Relaxed surfaces of SrCaNi (P21/m)

Miller indices refer to the conventional cell with roughly a = 5.9 Å, b = 4.1 Å, c = 8.1 Å, beta = 100.3°. A slab's termination, or an adsorbate's site, needn't be the most stable one. Unless it was free, the lattice is the bulk crystal's, which may come from another functional.

A (001) slab (8 Ca, 8 Ni and 8 Sr atoms), relaxed in RPBE:
24
Lattice="4.0936 0 0 0 11.8001 0 0 0 28.5779" pbc="T T F"
Sr 3.07 3.735 7.612
Sr 3.07 9.635 7.612
Ca 1.023 0.742 9.033
Ca 1.023 6.642 9.033
Ni 1.023 3.852 9.924
Ni 1.023 9.752 9.924
Ni 3.07 5.045 10.424
Ni 3.07 10.945 10.424
Ca 3.07 2.308 11.43
Ca 3.07 8.208 11.43
Sr 1.023 5.201 12.872
Sr 1.023 11.101 12.872
Sr 3.07 2.259 15.706
Sr 3.07 8.159 15.706
Ca 1.023 5.152 17.148
Ca 1.023 11.052 17.148
Ni 1.023 2.415 18.154
Ni 1.023 8.315 18.154
Ni 3.07 3.608 18.654
Ni 3.07 9.508 18.654
Ca 3.07 0.818 19.545
Ca 3.07 6.718 19.545
Sr 1.023 3.725 20.966
Sr 1.023 9.625 20.966

A (001) slab with H added as an adsorbate (16 Ca, 1 H, 16 Ni and 16 Sr atoms), relaxed in RPBE with the first 24 atoms held:
49
Lattice="8.1872 0 0 0 11.8001 0 0 0 28.5779" pbc="T T F"
Sr 3.07 3.735 6.362
Sr 7.164 3.735 6.362
Sr 3.07 9.635 6.362
Sr 7.164 9.635 6.362
Ca 1.023 0.742 7.783
Ca 5.117 0.742 7.783
Ca 1.023 6.642 7.783
Ca 5.117 6.642 7.783
Ni 1.023 3.852 8.674
Ni 5.117 3.852 8.674
Ni 1.023 9.752 8.674
Ni 5.117 9.752 8.674
Ni 3.07 5.045 9.174
Ni 7.164 5.045 9.174
Ni 3.07 10.945 9.174
Ni 7.164 10.945 9.174
Ca 3.07 2.308 10.18
Ca 7.164 2.308 10.18
Ca 3.07 8.208 10.18
Ca 7.164 8.208 10.18
Sr 1.023 5.201 11.622
Sr 5.117 5.201 11.622
Sr 1.023 11.101 11.622
Sr 5.117 11.101 11.622
Sr 3.08 2.274 14.442
Sr 7.154 2.274 14.442
Sr 3.079 8.169 14.462
Sr 7.155 8.169 14.462
Ca 1.023 11.058 15.832
Ca 1.023 5.164 15.884
Ca 5.117 5.167 15.931
Ca 5.117 11.083 15.951
Ni 1.023 2.434 16.802
Ni 5.117 2.42 16.926
Ni 1.023 8.347 16.913
Ni 5.117 8.316 16.932
Ni 3.061 3.601 17.39
Ni 7.173 3.601 17.39
Ni 3.064 9.51 17.403
Ni 7.17 9.51 17.403
Ca 2.985 0.82 18.328
Ca 7.249 0.82 18.328
Ca 3.024 6.722 18.331
Ca 7.21 6.722 18.331
Sr 1.023 3.558 19.702
Sr 5.117 3.741 19.7
Sr 5.117 9.61 19.719
Sr 1.023 9.802 19.704
H 1.023 0.693 19.768

A (001) slab with H added as an adsorbate (16 Ca, 1 H, 16 Ni and 16 Sr atoms), relaxed in RPBE with the first 24 atoms held:
49
Lattice="8.1872 0 0 0 11.8001 0 0 0 28.5779" pbc="T T F"
Sr 3.07 3.735 6.362
Sr 7.164 3.735 6.362
Sr 3.07 9.635 6.362
Sr 7.164 9.635 6.362
Ca 1.023 0.742 7.783
Ca 5.117 0.742 7.783
Ca 1.023 6.642 7.783
Ca 5.117 6.642 7.783
Ni 1.023 3.852 8.674
Ni 5.117 3.852 8.674
Ni 1.023 9.752 8.674
Ni 5.117 9.752 8.674
Ni 3.07 5.045 9.174
Ni 7.164 5.045 9.174
Ni 3.07 10.945 9.174
Ni 7.164 10.945 9.174
Ca 3.07 2.308 10.18
Ca 7.164 2.308 10.18
Ca 3.07 8.208 10.18
Ca 7.164 8.208 10.18
Sr 1.023 5.201 11.622
Sr 5.117 5.201 11.622
Sr 1.023 11.101 11.622
Sr 5.117 11.101 11.622
Sr 3.084 2.284 14.452
Sr 7.15 2.284 14.452
Sr 3.075 8.129 14.454
Sr 7.159 8.129 14.454
H 1.023 1.442 15.552
Ca 1.023 5.167 15.945
Ca 5.117 5.174 15.94
Ca 1.023 10.981 15.864
Ca 5.117 11.034 15.885
Ni 1.023 2.394 16.821
Ni 5.117 2.467 16.948
Ni 1.023 8.288 16.915
Ni 5.117 8.306 16.923
Ni 3.072 9.495 17.401
Ni 7.162 9.495 17.401
Ni 3.063 3.642 17.48
Ni 7.171 3.642 17.48
Ca 3.056 0.842 18.262
Ca 7.178 0.842 18.262
Ca 3.071 6.722 18.354
Ca 7.163 6.722 18.354
Sr 1.023 9.66 19.706
Sr 5.117 9.671 19.716
Sr 1.023 3.73 19.783
Sr 5.117 3.7 19.778

A (001) slab with S added as an adsorbate (16 Ca, 16 Ni, 1 S and 16 Sr atoms), relaxed in RPBE with the first 24 atoms held:
49
Lattice="8.1872 0 0 0 11.8001 0 0 0 28.5779" pbc="T T F"
Sr 3.07 3.735 6.362
Sr 7.164 3.735 6.362
Sr 3.07 9.635 6.362
Sr 7.164 9.635 6.362
Ca 1.023 0.742 7.783
Ca 5.117 0.742 7.783
Ca 1.023 6.642 7.783
Ca 5.117 6.642 7.783
Ni 1.023 3.852 8.674
Ni 5.117 3.852 8.674
Ni 1.023 9.752 8.674
Ni 5.117 9.752 8.674
Ni 3.07 5.045 9.174
Ni 7.164 5.045 9.174
Ni 3.07 10.945 9.174
Ni 7.164 10.945 9.174
Ca 3.07 2.308 10.18
Ca 7.164 2.308 10.18
Ca 3.07 8.208 10.18
Ca 7.164 8.208 10.18
Sr 1.023 5.201 11.622
Sr 5.117 5.201 11.622
Sr 1.023 11.101 11.622
Sr 5.117 11.101 11.622
Sr 3.076 2.25 14.452
Sr 7.158 2.25 14.452
Sr 3.079 8.17 14.452
Sr 7.155 8.17 14.452
Ca 5.117 5.146 15.911
Ca 1.023 5.151 15.865
Ca 1.023 11.046 15.866
Ca 5.117 11.083 15.996
Ni 1.023 2.44 16.808
Ni 1.023 8.32 16.895
Ni 5.117 8.299 16.915
Ni 5.117 2.424 16.959
Ni 3.064 3.587 17.389
Ni 7.17 3.587 17.389
Ni 3.066 9.464 17.403
Ni 7.168 9.464 17.403
Ca 3.03 6.696 18.305
Ca 7.204 6.696 18.305
Ca 2.962 0.808 18.401
Ca 7.272 0.808 18.401
Sr 5.117 3.768 19.69
Sr 5.117 9.552 19.693
Sr 1.023 3.613 19.777
Sr 1.023 9.686 19.792
S 1.023 0.746 20.423

A (001) slab with C added as an adsorbate (1 C, 16 Ca, 16 Ni and 16 Sr atoms), relaxed in RPBE with the first 24 atoms held:
49
Lattice="8.1872 0 0 0 11.8001 0 0 0 28.5779" pbc="T T F"
Sr 3.07 3.735 6.362
Sr 7.164 3.735 6.362
Sr 3.07 9.635 6.362
Sr 7.164 9.635 6.362
Ca 1.023 0.742 7.783
Ca 5.117 0.742 7.783
Ca 1.023 6.642 7.783
Ca 5.117 6.642 7.783
Ni 1.023 3.852 8.674
Ni 5.117 3.852 8.674
Ni 1.023 9.752 8.674
Ni 5.117 9.752 8.674
Ni 3.07 5.045 9.174
Ni 7.164 5.045 9.174
Ni 3.07 10.945 9.174
Ni 7.164 10.945 9.174
Ca 3.07 2.308 10.18
Ca 7.164 2.308 10.18
Ca 3.07 8.208 10.18
Ca 7.164 8.208 10.18
Sr 1.023 5.201 11.622
Sr 5.117 5.201 11.622
Sr 1.023 11.101 11.622
Sr 5.117 11.101 11.622
Sr 3.106 8.134 14.428
Sr 7.128 8.134 14.428
Sr 3.048 2.3 14.468
Sr 7.186 2.3 14.468
Ca 1.023 10.914 15.75
Ca 5.117 5.16 15.927
Ca 1.023 5.254 15.958
Ca 5.117 11.12 16.047
Ni 1.023 2.562 16.869
Ni 1.023 8.2 16.895
Ni 5.117 8.338 16.922
Ni 5.117 2.277 17.069
Ni 3.088 3.685 17.409
Ni 7.146 3.685 17.409
Ni 3.008 9.371 17.351
Ni 7.226 9.371 17.351
C 5.117 0.809 18.121
Ca 2.752 0.792 18.285
Ca 7.482 0.792 18.285
Ca 3.197 6.693 18.41
Ca 7.037 6.693 18.41
Sr 5.117 10.228 19.504
Sr 5.117 3.281 19.751
Sr 1.023 3.857 19.753
Sr 1.023 9.431 19.775

A (001) slab with C added as an adsorbate (1 C, 16 Ca, 16 Ni and 16 Sr atoms), relaxed in RPBE with the first 24 atoms held:
49
Lattice="8.1872 0 0 0 11.8001 0 0 0 28.5779" pbc="T T F"
Sr 3.07 3.735 6.362
Sr 7.164 3.735 6.362
Sr 3.07 9.635 6.362
Sr 7.164 9.635 6.362
Ca 1.023 0.742 7.783
Ca 5.117 0.742 7.783
Ca 1.023 6.642 7.783
Ca 5.117 6.642 7.783
Ni 1.023 3.852 8.674
Ni 5.117 3.852 8.674
Ni 1.023 9.752 8.674
Ni 5.117 9.752 8.674
Ni 3.07 5.045 9.174
Ni 7.164 5.045 9.174
Ni 3.07 10.945 9.174
Ni 7.164 10.945 9.174
Ca 3.07 2.308 10.18
Ca 7.164 2.308 10.18
Ca 3.07 8.208 10.18
Ca 7.164 8.208 10.18
Sr 1.023 5.201 11.622
Sr 5.117 5.201 11.622
Sr 1.023 11.101 11.622
Sr 5.117 11.101 11.622
Sr 7.164 2.215 14.29
Sr 3.07 2.364 14.403
Sr 7.164 8.173 14.536
Sr 3.07 8.051 14.574
Ca 1.063 11.095 15.878
Ca 5.077 11.095 15.878
Ca 0.846 5.117 16.201
Ca 5.294 5.117 16.201
Ni 1.142 2.192 16.778
Ni 4.999 2.192 16.778
Ni 1.023 8.451 17.031
Ni 5.117 8.451 17.031
Ni 7.164 3.08 17.194
Ni 3.07 3.539 17.446
Ni 3.07 9.55 17.516
Ni 7.164 9.576 17.475
C 7.164 4.656 18.033
Ca 7.164 0.633 18.353
Ca 3.07 0.771 18.379
Ca 3.07 6.802 18.4
Ca 7.164 6.943 18.617
Sr 0.926 3.709 19.631
Sr 5.214 3.709 19.631
Sr 1.059 9.723 19.886
Sr 5.081 9.723 19.886

A (001) slab with CH3 added as an adsorbate (1 C, 16 Ca, 3 H, 16 Ni and 16 Sr atoms), relaxed in RPBE with the first 24 atoms held:
52
Lattice="8.1872 0 0 0 11.8001 0 0 0 28.5779" pbc="T T F"
Sr 3.07 3.735 6.362
Sr 7.164 3.735 6.362
Sr 3.07 9.635 6.362
Sr 7.164 9.635 6.362
Ca 1.023 0.742 7.783
Ca 5.117 0.742 7.783
Ca 1.023 6.642 7.783
Ca 5.117 6.642 7.783
Ni 1.023 3.852 8.674
Ni 5.117 3.852 8.674
Ni 1.023 9.752 8.674
Ni 5.117 9.752 8.674
Ni 3.07 5.045 9.174
Ni 7.164 5.045 9.174
Ni 3.07 10.945 9.174
Ni 7.164 10.945 9.174
Ca 3.07 2.308 10.18
Ca 7.164 2.308 10.18
Ca 3.07 8.208 10.18
Ca 7.164 8.208 10.18
Sr 1.023 5.201 11.622
Sr 5.117 5.201 11.622
Sr 1.023 11.101 11.622
Sr 5.117 11.101 11.622
Sr 3.1 2.255 14.447
Sr 7.17 2.256 14.447
Sr 3.096 8.122 14.462
Sr 7.175 8.122 14.461
Ca 1.044 5.131 15.871
Ca 1.044 11.02 15.872
Ca 5.138 10.998 15.898
Ca 5.137 5.181 16.007
Ni 1.043 2.387 16.868
Ni 5.137 2.392 16.904
Ni 1.044 8.281 16.878
Ni 5.137 8.26 16.962
Ni 3.08 3.583 17.406
Ni 7.195 3.583 17.406
Ni 3.084 9.449 17.408
Ni 7.191 9.448 17.408
Ca 3.077 0.798 18.264
Ca 7.198 0.797 18.264
Ca 2.956 6.673 18.422
Ca 7.319 6.673 18.422
Sr 5.137 3.641 19.702
Sr 1.044 3.727 19.694
Sr 5.137 9.634 19.695
Sr 1.044 9.664 19.689
C 1.045 6.54 20.61
H 0.163 7.169 20.883
H 1.927 7.17 20.883
H 1.046 5.81 21.453

A (001) slab with CH3 added as an adsorbate (1 C, 16 Ca, 3 H, 16 Ni and 16 Sr atoms), relaxed in RPBE with the first 24 atoms held:
52
Lattice="8.1872 0 0 0 11.8001 0 0 0 28.5779" pbc="T T F"
Sr 3.07 3.735 6.362
Sr 7.164 3.735 6.362
Sr 3.07 9.635 6.362
Sr 7.164 9.635 6.362
Ca 1.023 0.742 7.783
Ca 5.117 0.742 7.783
Ca 1.023 6.642 7.783
Ca 5.117 6.642 7.783
Ni 1.023 3.852 8.674
Ni 5.117 3.852 8.674
Ni 1.023 9.752 8.674
Ni 5.117 9.752 8.674
Ni 3.07 5.045 9.174
Ni 7.164 5.045 9.174
Ni 3.07 10.945 9.174
Ni 7.164 10.945 9.174
Ca 3.07 2.308 10.18
Ca 7.164 2.308 10.18
Ca 3.07 8.208 10.18
Ca 7.164 8.208 10.18
Sr 1.023 5.201 11.622
Sr 5.117 5.201 11.622
Sr 1.023 11.101 11.622
Sr 5.117 11.101 11.622
Sr 3.07 8.134 14.444
Sr 3.07 2.292 14.453
Sr 7.164 2.33 14.456
Sr 7.164 8.097 14.463
Ca 1.003 11.038 15.823
Ca 5.137 11.038 15.823
Ca 1.072 5.185 16.003
Ca 5.068 5.185 16.003
Ni 1.024 2.409 16.897
Ni 5.117 2.409 16.897
Ni 1.029 8.31 16.926
Ni 5.112 8.31 16.926
Ni 3.07 9.515 17.274
Ni 7.164 3.573 17.41
Ni 7.164 9.467 17.373
Ni 3.07 3.59 17.455
Ca 3.07 0.782 18.205
Ca 7.164 0.758 18.253
Ca 7.164 6.707 18.34
Ca 3.07 6.834 18.541
Sr 1.011 3.606 19.723
Sr 5.129 3.606 19.723
Sr 1.12 9.607 19.734
Sr 5.02 9.607 19.734
C 3.07 8.041 21.054
H 2.199 7.409 21.34
H 3.941 7.409 21.34
H 3.07 8.851 21.823

A (001) slab (16 Ca, 16 Ni and 16 Sr atoms), relaxed in RPBE with the first 24 atoms held:
48
Lattice="8.1872 0 0 0 11.8001 0 0 0 28.5779" pbc="T T F"
Sr 3.07 3.735 6.362
Sr 7.164 3.735 6.362
Sr 3.07 9.635 6.362
Sr 7.164 9.635 6.362
Ca 1.023 0.742 7.783
Ca 5.117 0.742 7.783
Ca 1.023 6.642 7.783
Ca 5.117 6.642 7.783
Ni 1.023 3.852 8.674
Ni 5.117 3.852 8.674
Ni 1.023 9.752 8.674
Ni 5.117 9.752 8.674
Ni 3.07 5.045 9.174
Ni 7.164 5.045 9.174
Ni 3.07 10.945 9.174
Ni 7.164 10.945 9.174
Ca 3.07 2.308 10.18
Ca 7.164 2.308 10.18
Ca 3.07 8.208 10.18
Ca 7.164 8.208 10.18
Sr 1.023 5.201 11.622
Sr 5.117 5.201 11.622
Sr 1.023 11.101 11.622
Sr 5.117 11.101 11.622
Sr 3.07 2.246 14.436
Sr 7.164 2.24 14.44
Sr 3.07 8.134 14.435
Sr 7.164 8.141 14.439
Ca 1.022 5.134 15.894
Ca 5.118 5.134 15.894
Ca 1.029 11.033 15.884
Ca 5.112 11.033 15.884
Ni 1.026 2.396 16.898
Ni 5.115 2.396 16.898
Ni 1.022 8.296 16.905
Ni 5.118 8.296 16.905
Ni 3.07 3.581 17.397
Ni 7.164 3.585 17.402
Ni 3.07 9.482 17.4
Ni 7.164 9.484 17.403
Ca 3.07 0.795 18.284
Ca 7.164 0.797 18.283
Ca 3.07 6.697 18.303
Ca 7.164 6.695 18.303
Sr 1.024 3.689 19.714
Sr 5.116 3.689 19.714
Sr 1.022 9.612 19.711
Sr 5.118 9.612 19.711

A (001) slab with N added as an adsorbate (16 Ca, 1 N, 16 Ni and 16 Sr atoms), relaxed in RPBE with the first 24 atoms held:
49
Lattice="8.1872 0 0 0 11.8001 0 0 0 28.5779" pbc="T T F"
Sr 3.07 3.735 6.362
Sr 7.164 3.735 6.362
Sr 3.07 9.635 6.362
Sr 7.164 9.635 6.362
Ca 1.023 0.742 7.783
Ca 5.117 0.742 7.783
Ca 1.023 6.642 7.783
Ca 5.117 6.642 7.783
Ni 1.023 3.852 8.674
Ni 5.117 3.852 8.674
Ni 1.023 9.752 8.674
Ni 5.117 9.752 8.674
Ni 3.07 5.045 9.174
Ni 7.164 5.045 9.174
Ni 3.07 10.945 9.174
Ni 7.164 10.945 9.174
Ca 3.07 2.308 10.18
Ca 7.164 2.308 10.18
Ca 3.07 8.208 10.18
Ca 7.164 8.208 10.18
Sr 1.023 5.201 11.622
Sr 5.117 5.201 11.622
Sr 1.023 11.101 11.622
Sr 5.117 11.101 11.622
Sr 3.07 8.347 14.425
Sr 7.164 8.323 14.473
Sr 3.07 1.989 14.553
Sr 7.164 1.998 14.597
Ca 1 4.909 15.591
Ca 5.14 4.909 15.591
Ca 1 11.109 16.355
Ca 5.14 11.109 16.355
Ni 1.015 8.326 16.858
Ni 5.126 8.326 16.858
Ni 0.992 2.396 17.144
Ni 5.148 2.396 17.144
Ni 3.07 3.416 17.302
Ni 7.164 3.561 17.442
Ni 3.07 9.397 17.441
Ni 7.164 9.35 17.601
Ca 3.07 6.5 17.747
Ca 7.164 6.541 17.834
Ca 3.07 0.884 18.824
Ca 7.164 0.971 18.867
Sr 1.281 4.492 19.924
Sr 4.86 4.492 19.924
N 3.07 6.444 20.003
Sr 1.274 8.503 19.958
Sr 4.867 8.503 19.958

A (001) slab with N added as an adsorbate (16 Ca, 1 N, 16 Ni and 16 Sr atoms), relaxed in RPBE with the first 24 atoms held:
49
Lattice="8.1872 0 0 0 11.8001 0 0 0 28.5779" pbc="T T F"
Sr 3.07 3.735 6.362
Sr 7.164 3.735 6.362
Sr 3.07 9.635 6.362
Sr 7.164 9.635 6.362
Ca 1.023 0.742 7.783
Ca 5.117 0.742 7.783
Ca 1.023 6.642 7.783
Ca 5.117 6.642 7.783
Ni 1.023 3.852 8.674
Ni 5.117 3.852 8.674
Ni 1.023 9.752 8.674
Ni 5.117 9.752 8.674
Ni 3.07 5.045 9.174
Ni 7.164 5.045 9.174
Ni 3.07 10.945 9.174
Ni 7.164 10.945 9.174
Ca 3.07 2.308 10.18
Ca 7.164 2.308 10.18
Ca 3.07 8.208 10.18
Ca 7.164 8.208 10.18
Sr 1.023 5.201 11.622
Sr 5.117 5.201 11.622
Sr 1.023 11.101 11.622
Sr 5.117 11.101 11.622
Sr 7.172 8.102 14.287
Sr 3.078 8.295 14.412
Sr 7.172 2.284 14.503
Sr 3.078 2.125 14.57
Ca 1.077 5.189 15.865
Ca 5.082 5.189 15.865
Ca 0.807 11.015 16.212
Ca 5.351 11.015 16.212
Ni 1.138 8.08 16.764
Ni 5.02 8.08 16.763
Ni 1.028 2.536 17.004
Ni 5.129 2.537 17.004
Ni 7.172 8.98 17.174
Ni 7.172 3.667 17.45
Ni 3.079 9.456 17.401
Ni 3.079 3.653 17.486
N 7.173 10.647 17.98
Ca 7.173 6.541 18.341
Ca 3.079 0.904 18.359
Ca 3.079 6.702 18.373
Ca 7.172 1.004 18.568
Sr 0.885 9.691 19.531
Sr 5.273 9.691 19.531
Sr 1.064 3.789 19.847
Sr 5.094 3.789 19.847

A (001) slab with O added as an adsorbate (16 Ca, 16 Ni, 1 O and 16 Sr atoms), relaxed in RPBE with the first 24 atoms held:
49
Lattice="8.1872 0 0 0 11.8001 0 0 0 28.5779" pbc="T T F"
Sr 3.07 3.735 6.362
Sr 7.164 3.735 6.362
Sr 3.07 9.635 6.362
Sr 7.164 9.635 6.362
Ca 1.023 0.742 7.783
Ca 5.117 0.742 7.783
Ca 1.023 6.642 7.783
Ca 5.117 6.642 7.783
Ni 1.023 3.852 8.674
Ni 5.117 3.852 8.674
Ni 1.023 9.752 8.674
Ni 5.117 9.752 8.674
Ni 3.07 5.045 9.174
Ni 7.164 5.045 9.174
Ni 3.07 10.945 9.174
Ni 7.164 10.945 9.174
Ca 3.07 2.308 10.18
Ca 7.164 2.308 10.18
Ca 3.07 8.208 10.18
Ca 7.164 8.208 10.18
Sr 1.023 5.201 11.622
Sr 5.117 5.201 11.622
Sr 1.023 11.101 11.622
Sr 5.117 11.101 11.622
Sr 3.085 8.175 14.421
Sr 7.149 8.175 14.421
Sr 3.078 2.218 14.471
Sr 7.156 2.218 14.471
Ca 1.023 5.103 15.791
Ca 5.117 5.128 15.944
Ca 1.023 11.057 15.903
Ca 5.117 11.068 15.991
Ni 1.023 8.36 16.708
Ni 1.023 2.417 16.949
Ni 5.117 8.326 16.909
Ni 5.117 2.345 16.963
Ni 3.075 3.526 17.392
Ni 7.159 3.526 17.392
Ni 3.059 9.449 17.38
Ni 7.175 9.449 17.38
Ca 2.932 6.651 18.303
Ca 7.302 6.651 18.303
Ca 2.973 0.774 18.42
Ca 7.261 0.774 18.42
O 1.023 6.572 19.529
Sr 5.117 3.649 19.714
Sr 5.117 9.582 19.69
Sr 1.023 4.137 19.76
Sr 1.023 9.053 19.789

A (001) slab with O added as an adsorbate (16 Ca, 16 Ni, 1 O and 16 Sr atoms), relaxed in RPBE with the first 24 atoms held:
49
Lattice="8.1872 0 0 0 11.8001 0 0 0 28.5779" pbc="T T F"
Sr 3.07 3.735 6.362
Sr 7.164 3.735 6.362
Sr 3.07 9.635 6.362
Sr 7.164 9.635 6.362
Ca 1.023 0.742 7.783
Ca 5.117 0.742 7.783
Ca 1.023 6.642 7.783
Ca 5.117 6.642 7.783
Ni 1.023 3.852 8.674
Ni 5.117 3.852 8.674
Ni 1.023 9.752 8.674
Ni 5.117 9.752 8.674
Ni 3.07 5.045 9.174
Ni 7.164 5.045 9.174
Ni 3.07 10.945 9.174
Ni 7.164 10.945 9.174
Ca 3.07 2.308 10.18
Ca 7.164 2.308 10.18
Ca 3.07 8.208 10.18
Ca 7.164 8.208 10.18
Sr 1.023 5.201 11.622
Sr 5.117 5.201 11.622
Sr 1.023 11.101 11.622
Sr 5.117 11.101 11.622
Sr 7.166 2.214 14.434
Sr 3.072 2.146 14.489
Sr 3.072 8.228 14.469
Sr 7.166 8.171 14.456
Ca 1.05 5.095 15.809
Ca 5.095 5.095 15.809
Ca 0.955 11.063 16.068
Ca 5.188 11.063 16.068
Ni 1.038 2.391 16.916
Ni 5.106 2.391 16.916
Ni 1.045 8.251 16.912
Ni 5.099 8.251 16.912
Ni 7.166 3.549 17.175
Ni 3.072 3.499 17.386
Ni 3.072 9.428 17.443
Ni 7.166 9.364 17.438
Ca 7.166 6.594 18.201
Ca 3.072 6.573 18.276
Ca 3.072 0.778 18.388
Ca 7.166 0.946 18.698
Sr 1.033 9.433 19.743
Sr 5.111 9.433 19.742
Sr 0.881 3.623 19.926
Sr 5.263 3.623 19.926
O 7.166 2.42 20.283

A (001) slab with CO added as an adsorbate (1 C, 16 Ca, 16 Ni, 1 O and 16 Sr atoms), relaxed in RPBE with the first 24 atoms held:
50
Lattice="8.1872 0 0 0 11.8001 0 0 0 28.5779" pbc="T T F"
Sr 3.07 3.735 6.362
Sr 7.164 3.735 6.362
Sr 3.07 9.635 6.362
Sr 7.164 9.635 6.362
Ca 1.023 0.742 7.783
Ca 5.117 0.742 7.783
Ca 1.023 6.642 7.783
Ca 5.117 6.642 7.783
Ni 1.023 3.852 8.674
Ni 5.117 3.852 8.674
Ni 1.023 9.752 8.674
Ni 5.117 9.752 8.674
Ni 3.07 5.045 9.174
Ni 7.164 5.045 9.174
Ni 3.07 10.945 9.174
Ni 7.164 10.945 9.174
Ca 3.07 2.308 10.18
Ca 7.164 2.308 10.18
Ca 3.07 8.208 10.18
Ca 7.164 8.208 10.18
Sr 1.023 5.201 11.622
Sr 5.117 5.201 11.622
Sr 1.023 11.101 11.622
Sr 5.117 11.101 11.622
Sr 3.088 2.268 14.439
Sr 7.183 2.265 14.447
Sr 3.088 8.149 14.454
Sr 7.176 8.151 14.454
Ca 1.04 5.159 15.931
Ca 1.039 11.042 15.863
Ca 5.135 11.067 15.911
Ca 5.145 5.149 15.96
Ni 1.033 8.338 16.848
Ni 1.037 2.401 16.893
Ni 5.149 2.363 16.915
Ni 5.133 8.335 16.932
Ni 3.101 3.505 17.362
Ni 7.181 3.542 17.403
Ni 3.09 9.499 17.357
Ni 7.167 9.497 17.366
Ca 3.039 0.769 18.318
Ca 7.239 0.773 18.34
Ca 3.046 6.675 18.386
Ca 7.239 6.709 18.385
Sr 5.131 3.62 19.711
Sr 1.087 3.87 19.699
Sr 5.101 9.62 19.699
Sr 1.054 9.432 19.767
C 1.194 6.708 19.925
O 0.126 7.081 20.539

A (001) slab with CO added as an adsorbate (1 C, 16 Ca, 16 Ni, 1 O and 16 Sr atoms), relaxed in RPBE with the first 24 atoms held:
50
Lattice="8.1872 0 0 0 11.8001 0 0 0 28.5779" pbc="T T F"
Sr 3.07 3.735 6.362
Sr 7.164 3.735 6.362
Sr 3.07 9.635 6.362
Sr 7.164 9.635 6.362
Ca 1.023 0.742 7.783
Ca 5.117 0.742 7.783
Ca 1.023 6.642 7.783
Ca 5.117 6.642 7.783
Ni 1.023 3.852 8.674
Ni 5.117 3.852 8.674
Ni 1.023 9.752 8.674
Ni 5.117 9.752 8.674
Ni 3.07 5.045 9.174
Ni 7.164 5.045 9.174
Ni 3.07 10.945 9.174
Ni 7.164 10.945 9.174
Ca 3.07 2.308 10.18
Ca 7.164 2.308 10.18
Ca 3.07 8.208 10.18
Ca 7.164 8.208 10.18
Sr 1.023 5.201 11.622
Sr 5.117 5.201 11.622
Sr 1.023 11.101 11.622
Sr 5.117 11.101 11.622
Sr 3.067 2.228 14.451
Sr 7.16 2.248 14.464
Sr 3.067 8.18 14.46
Sr 7.16 8.153 14.455
Ca 1.024 5.122 15.887
Ca 5.108 5.122 15.887
Ca 1.002 11.06 15.925
Ca 5.13 11.06 15.926
Ni 1.006 2.383 16.91
Ni 5.126 2.383 16.911
Ni 1.006 8.326 16.898
Ni 5.126 8.327 16.899
Ni 3.066 3.517 17.368
Ni 7.16 3.573 17.423
Ni 3.066 9.504 17.406
Ni 7.16 9.506 17.437
Ca 3.066 0.778 18.325
Ca 3.066 6.705 18.291
Ca 7.16 6.683 18.268
Ca 7.16 0.805 18.381
Sr 1.028 9.552 19.731
Sr 5.104 9.553 19.731
Sr 1.088 3.772 19.77
Sr 5.042 3.773 19.77
C 3.065 5.641 20.48
O 3.064 4.812 21.398
